Relaxed point defects in Al2SnB2O6F2 (I41/amd)

Each is one defect in a periodic cell, named by the atoms that it adds and removes. Nearby atoms may have rearranged, and its site needn't be the most stable one. Unless it was free, the lattice is the bulk crystal's, which may come from another functional.

One interstitial H atom (Al8B8F8HO24Sn4, charge +1), loosely relaxed in r2SCAN:
53
Lattice="5.934 -5.934 5.1508 5.934 5.934 5.1508 -5.934 -5.934 5.1508" pbc="T T T"
O 0.004 -0.195 1.275
B -0.003 -1.088 2.293
H -1.104 -2.758 2.824
O -1.188 -1.687 2.751
O 1.117 -1.554 2.931
O 3.025 -2.983 3.901
F 3.166 -0.275 3.89
Sn 0.849 -3.053 4.503
O 4.426 1.837 4.798
O 4.477 4.112 4.837
B 3.991 -2.966 4.932
Al -4.458 -5.911 5.14
Al 4.489 -5.937 5.156
Al 4.457 0.023 5.155
B 3.912 2.976 5.364
O 4.503 -4.104 5.465
O 4.476 -1.817 5.464
F 3.215 -6.152 6.437
O 5.911 0.232 6.396
O 3.022 2.987 6.407
F -3.231 -6.168 6.457
F 3.215 0.251 6.456
Sn 5.979 -2.941 6.812
O 1.067 -7.381 7.34
B 5.91 1.104 7.449
O -1.183 -7.497 7.467
Al -2.968 -7.419 7.708
Al 2.851 -7.427 7.659
Al 2.924 1.541 7.69
O 4.794 1.747 7.932
B -0.052 -6.929 7.987
O 7.091 1.463 8.087
Sn -0.014 -2.948 8.664
O 2.704 -8.868 8.89
F 2.7 -6.188 8.975
F 9.149 0.246 9.022
F 2.748 0.3 9.009
O -0.032 -6.088 9.065
B 1.923 -8.881 10.009
O 1.439 -4.091 9.994
O 1.469 -1.81 10.003
Al 1.434 -5.922 10.28
O 1.459 -10.022 10.622
O 1.418 -7.745 10.599
B 1.947 -2.958 10.576
Sn 5.912 -2.98 11.222
F 2.718 -5.701 11.555
O 2.758 -2.978 11.689
O 7.041 -4.437 12.529
O 4.773 -4.401 12.602
Al 2.987 -4.487 12.834
B 5.921 -4.919 13.149
O 5.939 -5.752 14.236

One interstitial H atom (Al8B8F8HO24Sn4, charge -1), loosely relaxed in r2SCAN:
53
Lattice="5.934 -5.934 5.1508 5.934 5.934 5.1508 -5.934 -5.934 5.1508" pbc="T T T"
O 0.025 -0.173 1.149
Al 2.956 -1.488 2.574
B 0.022 -0.59 2.561
O -1.123 -1.48 2.893
O 1.173 -1.471 2.899
O 3.173 -2.958 3.789
F 3.274 -0.221 3.851
Sn 0.026 -2.815 4.129
O 4.472 4.093 4.771
B 4.005 -2.959 4.871
O 4.533 1.824 4.858
Al 4.513 -0.008 5.161
O 4.508 -4.105 5.437
B 4.006 2.969 5.404
O 4.495 -1.829 5.465
F -3.181 -6.179 6.404
F 3.235 -6.179 6.408
F 3.228 0.249 6.426
O 5.962 0.158 6.388
O 3.158 2.978 6.473
Sn 5.962 -3.072 6.784
O -1.117 -7.436 7.407
O 1.168 -7.439 7.408
B 5.959 1.026 7.454
Al 3.028 -7.426 7.725
Al 2.997 1.525 7.712
B 0.026 -6.943 7.987
O 4.814 1.523 8.009
O 7.103 1.529 8.009
H 5.947 -5.5 8.43
Sn 0.023 -2.981 8.661
O 2.814 -8.894 8.939
F 2.718 -6.154 9.001
F 2.724 0.262 8.993
F 9.191 0.264 8.994
O 0.028 -6.111 9.073
O 1.508 -1.841 9.924
B 1.982 -8.893 10.021
O 1.459 -4.11 10.004
Al 1.478 -5.942 10.311
Al 1.451 -0.02 10.293
Al 10.466 -0.021 10.292
O 1.477 -10.039 10.587
O 1.496 -7.762 10.616
B 1.978 -2.964 10.554
Sn 5.958 -2.936 11.229
F 2.759 -5.681 11.578
O 2.823 -2.953 11.626
O 4.822 -4.399 12.53
O 7.096 -4.405 12.525
Al 2.987 -4.406 12.865
B 5.959 -4.919 13.1
O 5.958 -5.78 14.155

One interstitial H atom (Al8B8F8HO24Sn4, atomic moments summing to 0.5 μB), loosely relaxed in r2SCAN:
53
Lattice="5.934 -5.934 5.1508 5.934 5.934 5.1508 -5.934 -5.934 5.1508" pbc="T T T"
O 0.016 -0.237 1.235
B 0.036 -1.069 2.319
O -1.093 -1.578 2.913
O 1.175 -1.556 2.906
O 3.182 -2.994 3.828
F 3.245 -0.307 3.885
Sn 0.048 -3.004 4.23
O 4.382 1.791 4.761
O 4.387 4.074 4.8
B 4.023 -2.993 4.906
Al 4.512 -0.03 5.151
B 3.963 2.923 5.418
O 4.507 -4.14 5.492
O 4.548 -1.861 5.478
O 5.984 0.215 6.348
F -3.179 -6.182 6.488
F 3.256 -6.225 6.483
F 3.275 0.202 6.465
O 3.186 2.911 6.537
Sn 5.968 -3.058 6.801
O -1.092 -7.474 7.426
O 1.183 -7.504 7.441
B 5.976 1.004 7.468
Al -2.93 -7.478 7.733
Al 3.013 -7.507 7.756
Al 3.007 1.455 7.759
B 0.049 -6.981 8.007
Sn -0.909 -2.935 8.126
O 4.84 1.471 8.07
O 7.111 1.495 8.057
O 2.838 -8.958 8.995
F 2.767 0.214 9.041
F 9.166 0.235 9.036
F 2.779 -6.27 9.057
O 0.059 -6.125 9.079
H 1.171 -3.914 9.097
O 1.694 -4.158 9.91
O 1.551 -1.842 10.006
B 1.989 -8.963 10.066
Al 1.511 -6.025 10.329
Al 1.491 -0.074 10.307
Al 10.43 -0.037 10.319
B 2.048 -2.928 10.549
O 1.463 -10.099 10.625
O 1.484 -7.826 10.653
Sn 5.975 -3.009 11.268
F 2.743 -5.717 11.614
O 2.84 -3.011 11.667
O 4.834 -4.454 12.575
O 7.108 -4.473 12.581
Al 3.007 -4.444 12.899
B 5.966 -4.97 13.161
O 5.945 -5.816 14.231
